Relaxed structures: Pm-3m CuAu3(111) on P-3m1 HfS2(0001)

3 cells of CuAu3(111) on 7 of HfS2(0001), with [11-2] along [5-4-10]; the film is strained by −1.9% and −1.9% in the plane and +2.5% along its normal. The learned potential PET-MAD placed the film on the substrate, for up to three pairs of terminations. DFT then relaxed up to 6 Å on each side of the interface, with the rest of the substrate held and the rest of the film rigid, and the same atoms of each slab alone.

The interface (45 Au, 15 Cu, 28 Hf and 56 S atoms), relaxed in r2SCAN+rVV10:
144
Lattice="-1.8149 9.4306 0 -7.2596 -6.287 0 0 0 46.08" pbc="T T F"
S -7.261 -2.104 6.641
S -3.632 -2.104 6.641
S -5.446 1.04 6.641
S -1.817 1.04 6.641
S -7.261 4.183 6.641
S -3.631 4.183 6.641
S -1.817 7.327 6.641
Hf -5.45 -3.157 8.076
Hf -7.265 -0.014 8.076
Hf -3.635 -0.014 8.076
Hf -5.45 3.13 8.076
Hf -1.82 3.13 8.076
Hf -3.635 6.273 8.076
Hf -1.82 9.417 8.076
S -7.263 -4.199 9.511
S -5.448 -1.055 9.511
S -1.818 -1.055 9.511
S -7.263 2.088 9.511
S -3.633 2.088 9.511
S -5.448 5.232 9.511
S -1.818 5.232 9.511
S -7.26 -2.096 12.522
S -3.63 -2.096 12.522
S -5.445 1.048 12.522
S -1.815 1.048 12.522
S -7.26 4.191 12.522
S -3.63 4.191 12.522
S -1.815 7.335 12.522
Hf -5.445 -3.143 13.958
Hf -7.26 0 13.958
Hf -3.63 0 13.958
Hf 0 0 13.958
Hf -5.445 3.143 13.958
Hf -1.815 3.144 13.958
Hf -3.63 6.287 13.958
S -7.26 -4.191 15.394
S -5.445 -1.048 15.394
S -1.815 -1.048 15.394
S -7.26 2.096 15.394
S -3.63 2.096 15.394
S -5.445 5.239 15.394
S -1.815 5.239 15.394
S -7.26 -2.096 18.407
S -3.63 -2.096 18.407
S -5.445 1.048 18.407
S -1.815 1.048 18.407
S -7.26 4.191 18.407
S -3.63 4.191 18.407
S -1.815 7.335 18.407
Hf -5.445 -3.143 19.843
Hf -7.26 0 19.843
Hf -3.63 0 19.843
Hf 0 0 19.843
Hf -5.445 3.143 19.843
Hf -1.815 3.144 19.843
Hf -3.63 6.287 19.843
S -7.26 -4.191 21.279
S -5.445 -1.048 21.279
S -1.815 -1.048 21.279
S -7.26 2.096 21.279
S -3.63 2.096 21.279
S -5.445 5.239 21.279
S -1.815 5.239 21.279
S -7.232 -2.108 24.245
S -5.421 1.037 24.236
S -3.609 4.201 24.248
S -3.616 -2.109 24.267
S -1.794 1.038 24.251
S -7.244 4.195 24.252
S -1.812 7.328 24.254
Hf -5.425 -3.15 25.698
Hf -7.235 -0.008 25.665
Hf -3.609 -0.002 25.678
Hf -9.046 3.132 25.674
Hf -5.419 3.135 25.65
Hf -1.787 3.142 25.661
Hf -3.611 6.282 25.692
S -7.237 -4.207 27.144
S -1.798 -1.052 27.15
S -5.43 -1.042 27.135
S -7.208 2.081 27.123
S -3.602 2.112 27.134
S -1.793 5.235 27.14
S -5.431 5.203 27.2
Cu -5.509 4.875 29.713
Au -6.461 2.222 29.817
Au -3.696 2.725 29.795
Au -2.785 5.346 29.845
Au -6.431 -5.119 29.888
Au -5.51 -2.485 29.899
Au -2.809 -1.951 29.89
Au -4.629 0.102 29.902
Au -1.003 3.268 29.928
Au -1.888 7.999 29.945
Cu -7.345 -0.408 30.09
Cu -1.89 0.638 30.1
Au -5.187 -4.085 32.246
Cu -4.288 -1.457 32.247
Cu -7.915 2.742 32.235
Au -5.201 3.267 32.188
Cu -2.497 3.77 32.212
Au -4.296 5.86 32.225
Au -7.002 -1.992 32.29
Au -1.58 -0.953 32.303
Au -6.111 0.665 32.27
Au -3.394 1.18 32.268
Au -0.65 1.683 32.292
Au -1.585 6.385 32.282
Cu -6.693 -3.555 34.605
Au -3.971 -3.032 34.605
Au -5.785 -0.936 34.605
Au -3.063 -0.412 34.605
Au -0.341 0.112 34.605
Au -7.6 1.16 34.605
Cu -4.878 1.684 34.605
Au -2.156 2.208 34.605
Au -6.693 3.779 34.605
Au -3.971 4.303 34.605
Au -1.248 4.827 34.605
Cu -3.063 6.923 34.605
Au -6.391 -5.12 36.965
Au -5.489 -2.51 36.966
Au -2.754 -1.986 36.966
Cu -7.302 -0.409 36.991
Au -4.577 0.119 36.965
Cu -1.857 0.639 36.991
Au -6.384 2.206 36.966
Au -3.674 2.729 36.966
Au -0.94 3.254 36.966
Cu -5.487 4.83 36.991
Au -2.762 5.358 36.965
Au -1.859 7.968 36.966
Cu -4.27 -1.457 39.211
Cu -7.9 2.734 39.211
Cu -2.455 3.782 39.211
Au -5.166 -4.08 39.419
Au -7 -1.971 39.42
Au -1.555 -0.923 39.42
Au -6.093 0.627 39.42
Au -3.351 1.16 39.419
Au -0.648 1.675 39.42
Au -5.185 3.268 39.42
Au -4.278 5.866 39.42
Au -1.536 6.399 39.419

The strained slab of Pm-3m CuAu3(111) alone (45 Au and 15 Cu atoms), relaxed in r2SCAN+rVV10:
60
Lattice="-1.8149 9.4306 0 -7.2596 -6.287 0 0 0 23.04" pbc="T T F"
Au -6.437 -5.145 6.752
Au -5.522 -2.502 6.752
Au -2.827 -1.982 6.755
Au -4.622 0.094 6.752
Au -6.457 2.21 6.755
Au -3.707 2.737 6.752
Au -1.012 3.258 6.755
Au -2.807 5.333 6.752
Au -1.892 7.976 6.752
Cu -7.347 -0.415 6.946
Cu -1.902 0.633 6.946
Cu -5.532 4.824 6.946
Au -5.224 -4.083 9.176
Au -7.034 -1.997 9.176
Cu -4.315 -1.463 9.158
Au -1.589 -0.949 9.176
Au -6.122 0.637 9.176
Au -3.409 1.156 9.176
Au -0.677 1.684 9.176
Cu -7.944 2.728 9.158
Au -5.219 3.243 9.176
Cu -2.5 3.776 9.158
Au -4.307 5.876 9.176
Au -1.594 6.395 9.176
Cu -6.725 -3.561 11.52
Au -4.003 -3.037 11.52
Au -5.818 -0.941 11.52
Au -3.095 -0.417 11.52
Au -0.373 0.106 11.52
Au -7.632 1.154 11.52
Cu -4.91 1.678 11.52
Au -2.188 2.202 11.52
Au -6.725 3.774 11.52
Au -4.003 4.298 11.52
Au -1.28 4.822 11.52
Cu -3.095 6.917 11.52
Au -6.423 -5.126 13.88
Au -5.521 -2.516 13.88
Au -2.786 -1.991 13.88
Cu -7.334 -0.415 13.906
Au -4.609 0.113 13.88
Cu -1.889 0.633 13.906
Au -6.416 2.2 13.88
Au -3.706 2.724 13.88
Au -0.972 3.248 13.88
Cu -5.519 4.824 13.906
Au -2.794 5.353 13.88
Au -1.891 7.963 13.88
Cu -4.302 -1.463 16.125
Cu -7.932 2.729 16.125
Cu -2.487 3.777 16.125
Au -5.197 -4.085 16.334
Au -7.032 -1.977 16.334
Au -1.587 -0.929 16.334
Au -6.125 0.621 16.335
Au -3.383 1.154 16.334
Au -0.68 1.669 16.335
Au -5.217 3.263 16.334
Au -4.31 5.861 16.335
Au -1.568 6.393 16.334
